Relaxed point defects in ZnO (Fm-3m)

Each is one defect in a periodic cell, named by the atoms that it adds and removes. Nearby atoms may have rearranged, and its site needn't be the most stable one. Unless it was free, the lattice is the bulk crystal's, which may come from another functional.

One interstitial Zn atom (O36Zn37, charge +2), loosely relaxed in r2SCAN:
73
Lattice="0 -4.2675 8.5349 8.5349 0 4.2675 -4.2675 8.5349 0" pbc="T T T"
O -2.149 4.296 0.066
O -0.033 0.014 2.01
Zn 2.268 0.038 1.96
Zn -0.005 2.127 2.099
O 2.141 2.096 2.095
Zn -2.129 4.301 2.121
O -0.023 4.295 2.138
Zn 2.107 4.261 2.138
Zn 0.021 6.412 2.162
O -2.224 6.487 2.228
Zn 0.532 -0.531 3.718
O 0.072 2.206 4.162
Zn 2.132 6.401 4.245
O 4.314 6.365 4.203
O 2.23 0.033 4.316
Zn 4.308 -0.004 4.263
O 6.407 -0.015 4.254
Zn 2.135 2.122 4.256
O 4.268 2.143 4.263
Zn 6.406 2.087 4.301
Zn 4.21 4.226 4.291
O -2.129 4.283 4.265
Zn 0.039 4.26 4.266
O 2.144 4.263 4.269
Zn -1.979 6.299 4.33
O 0.037 6.391 4.27
Zn -0.792 0.814 5.091
Zn 4.231 6.27 6.235
O -2.025 2.04 6.296
Zn -0.001 -2.131 6.42
O 2.144 -2.133 6.384
Zn 4.292 -2.1 6.419
Zn 2.136 0.007 6.416
O 4.266 0.01 6.398
Zn 6.399 -0.008 6.387
Zn 4.224 2.113 6.363
O 6.384 2.138 6.394
O 2.104 2.16 6.425
O 4.276 4.236 6.422
Zn -2.134 4.28 6.391
O -0.005 4.323 6.39
Zn 2.145 4.294 6.403
O 2.18 6.388 6.379
O 0.058 -0.047 6.527
Zn 0.122 2.367 6.66
Zn 6.169 2.327 8.377
O -0.006 -2.139 8.531
Zn 2.122 -2.105 8.502
O 4.261 -2.126 8.536
Zn 6.387 -2.119 8.547
Zn 4.225 0 8.537
O 6.306 -0.041 8.468
Zn -2.132 2.134 8.528
O 4.214 2.145 8.542
O -2.113 4.234 8.465
O 2.105 4.268 8.539
Zn 4.207 4.291 8.541
Zn -0.001 -0.002 8.582
O 2.126 0.015 8.552
Zn 2.139 2.132 8.588
O -0.042 2.159 8.618
Zn 0.028 4.34 8.56
O 4.202 6.33 8.609
Zn 4.24 -2.148 10.672
O 6.379 -2.122 10.7
O 4.218 0.004 10.669
O 2.132 2.137 10.679
Zn 4.243 2.124 10.657
O 4.291 4.232 10.658
O 0.022 4.267 10.674
Zn 2.143 4.268 10.671
Zn 6.176 -0.132 10.908
Zn 4.271 4.264 12.752
